Relaxed structures: HfC on Ga2AsSb(110)

The contact is strained to fit the semiconductor's face, in one or more orientations, and the learned potential PET-MAD chose the terminations. DFT then relaxed each cell, with the semiconductor's middle held.

A periodic cell with two interfaces (As26C50Ga53Hf60Sb29), relaxed in r2SCAN:
218
Lattice="0 5.9053 0 -16.7028 0 0 -6.166 -2.8464 42.8344" pbc="T T T"
Sb -14.615 1.476 1.044
Sb -10.439 1.476 1.044
Sb -6.264 1.476 1.044
Sb -2.088 1.476 1.044
Ga -16.703 5.803 1.044
Ga -12.527 5.803 1.044
Ga -8.351 5.803 1.044
Ga -4.176 5.803 1.044
Ga -14.615 3.055 3.132
Ga -10.439 3.055 3.132
Ga -6.264 3.055 3.132
Ga -2.088 3.055 3.132
As -16.703 4.429 3.132
As -12.527 4.429 3.132
As -8.351 4.429 3.132
As -4.176 4.429 3.132
Ga -16.703 -0.103 5.22
Ga -12.527 -0.103 5.22
Ga -8.351 -0.103 5.22
Ga -4.176 -0.103 5.22
Sb -14.615 1.476 5.22
Sb -10.439 1.476 5.22
Sb -6.264 1.476 5.22
Sb -2.088 1.476 5.22
Ga -14.618 3.075 7.259
Ga -10.405 3.077 7.301
Ga -2.127 3.079 7.298
As -16.709 4.4 7.253
As -12.526 4.398 7.253
As -8.32 4.45 7.348
As -4.212 4.448 7.345
Ga -6.267 2.981 7.43
Ga -16.677 -0.09 9.265
Ga -12.564 -0.092 9.264
Sb -10.485 1.433 9.336
Sb -2.053 1.436 9.333
Sb -14.62 1.468 9.294
Ga -8.36 -0.068 9.463
Ga -4.176 -0.066 9.456
Sb -6.267 1.534 9.692
Ga -10.687 3.044 11.336
Ga -1.859 3.046 11.333
Ga -14.623 3.067 11.312
As -16.592 4.494 11.353
As -12.655 4.495 11.354
As -8.618 4.367 11.464
As -3.914 4.384 11.468
Ga -6.258 3.294 11.897
Sb -8.124 1.809 13.725
Sb -4.456 1.809 13.725
Sb -17.991 1.919 13.712
Sb -14.634 1.889 13.697
Sb -11.282 1.915 13.711
Ga -9.225 -0.905 13.775
Ga -3.293 -0.874 13.773
Ga -16.451 -0.835 13.765
Ga -12.816 -0.814 13.761
As -6.283 4.955 14.073
Hf -14.635 0.021 15.945
Hf -16.313 2.999 15.941
Hf -12.955 2.998 15.942
Hf -18.034 0.019 15.977
Hf -11.234 0.019 15.977
Hf -9.607 2.991 16.003
Hf -6.284 2.99 16.011
Hf -2.961 2.993 16.002
Hf -7.9 0.009 16.07
Hf -4.668 0.007 16.067
C -16.314 1.015 17.069
C -12.955 1.012 17.066
C -9.628 1.018 17.136
C -2.938 1.02 17.133
C -17.984 3.964 17.108
C -14.636 3.968 17.077
C -11.289 3.964 17.109
C -6.284 1.014 17.195
C -7.945 3.938 17.169
C -4.624 3.939 17.168
Hf -16.304 -0.955 18.545
Hf -12.966 -0.957 18.545
Hf -14.636 1.995 18.538
Hf -9.629 -0.97 18.592
Hf -6.284 -0.978 18.62
Hf -2.94 -0.968 18.591
Hf -17.969 1.991 18.555
Hf -11.303 1.989 18.558
Hf -7.956 1.993 18.597
Hf -4.612 1.992 18.596
C -17.967 0.026 19.804
C -14.638 0.026 19.793
C -11.305 0.024 19.804
C -7.963 0.016 19.833
C -4.607 0.017 19.831
C -16.3 2.979 19.786
C -12.971 2.977 19.786
C -9.635 2.976 19.818
C -6.284 2.973 19.844
C -2.935 2.978 19.818
Hf -19.634 1.008 21.172
Hf -16.3 1.01 21.154
Hf -12.974 1.007 21.156
Hf -9.638 1.004 21.171
Hf -6.285 1.008 21.181
Hf -17.965 3.958 21.165
Hf -14.636 3.966 21.153
Hf -11.309 3.956 21.165
Hf -7.962 3.954 21.183
Hf -4.608 3.956 21.183
C -19.635 -0.96 22.476
C -16.302 -0.959 22.471
C -12.972 -0.962 22.467
C -9.638 -0.965 22.477
C -6.284 -0.966 22.478
C -17.965 1.999 22.464
C -14.637 1.996 22.462
C -11.308 1.993 22.466
C -7.963 1.988 22.47
C -4.609 1.991 22.471
Hf -17.966 0.028 23.775
Hf -14.64 0.026 23.779
Hf -11.304 0.019 23.771
Hf -7.965 0.018 23.767
Hf -4.609 0.023 23.766
Hf -19.635 2.98 23.774
Hf -16.301 2.979 23.774
Hf -12.973 2.978 23.775
Hf -9.638 2.97 23.771
Hf -6.286 2.971 23.767
C -19.635 1.015 25.126
C -16.304 1.018 25.137
C -12.974 1.007 25.144
C -9.635 0.997 25.124
C -6.288 1.003 25.115
C -17.967 3.97 25.134
C -14.634 3.971 25.14
C -11.302 3.956 25.133
C -7.963 3.951 25.117
C -4.61 3.962 25.115
Hf -6.289 -0.969 26.329
Hf -4.617 1.99 26.345
Hf -12.97 -0.956 26.375
Hf -9.628 -0.969 26.36
Hf -19.644 -0.943 26.359
Hf -16.31 -0.949 26.387
Hf -17.971 2.008 26.375
Hf -14.636 2.004 26.384
Hf -11.293 1.983 26.372
Hf -7.961 1.981 26.352
C -11.273 0.019 27.841
C -7.956 -0.007 27.816
C -4.617 0.031 27.767
C -9.632 2.929 27.811
C -6.286 2.95 27.764
C -19.651 2.992 27.813
C -16.31 3.012 27.842
C -12.97 2.982 27.832
C -14.646 0.048 27.859
C -17.979 0.051 27.851
Hf -19.674 1.035 28.936
Hf -6.275 0.957 28.908
Hf -11.276 3.941 28.927
Hf -7.921 3.921 28.905
Hf -4.659 3.985 28.884
Hf -18.001 -1.921 28.963
Hf -14.649 -1.921 28.969
Hf -12.942 1.018 28.972
Hf -9.607 0.98 28.969
Hf -16.301 1.055 28.973
As -6.368 -1.083 30.927
Ga -4.656 2.35 31.127
Sb -9.572 -1.41 31.199
Sb -12.933 -1.006 31.23
Sb -19.802 -0.907 31.169
Sb -16.373 -0.906 31.177
Ga -11.425 2.101 31.16
Ga -18.445 2.177 31.173
Ga -14.257 2.17 31.177
Ga -7.425 1.26 31.452
Ga -8.822 0.213 33.171
As -5.65 1.754 33.273
Ga -20.501 0.177 33.513
As -10.787 1.6 33.503
Ga -16.56 0.198 33.557
As -18.518 1.617 33.566
As -14.611 1.619 33.553
Ga -12.702 0.145 33.65
Sb -8.244 -1.301 35.342
Ga -6.123 2.981 35.447
Ga -10.319 2.983 35.539
Sb -20.734 -1.388 35.553
Sb -16.577 -1.391 35.58
Sb -12.444 -1.447 35.625
Ga -18.647 2.982 35.603
Ga -14.527 2.955 35.608
Ga -20.781 0.209 37.615
Ga -16.605 0.209 37.615
Ga -12.43 0.209 37.615
Ga -8.254 0.209 37.615
As -18.693 1.583 37.615
As -14.517 1.583 37.615
As -10.342 1.583 37.615
As -6.166 1.583 37.615
Sb -20.781 -1.37 39.703
Sb -16.605 -1.37 39.703
Sb -12.43 -1.37 39.703
Sb -8.254 -1.37 39.703
Ga -18.693 2.956 39.703
Ga -14.517 2.956 39.703
Ga -10.342 2.956 39.703
Ga -6.166 2.956 39.703
Ga -20.781 0.209 41.791
Ga -16.605 0.209 41.791
Ga -12.43 0.209 41.791
Ga -8.254 0.209 41.791
As -18.693 1.583 41.791
As -14.517 1.583 41.791
As -10.342 1.583 41.791
As -6.166 1.583 41.791
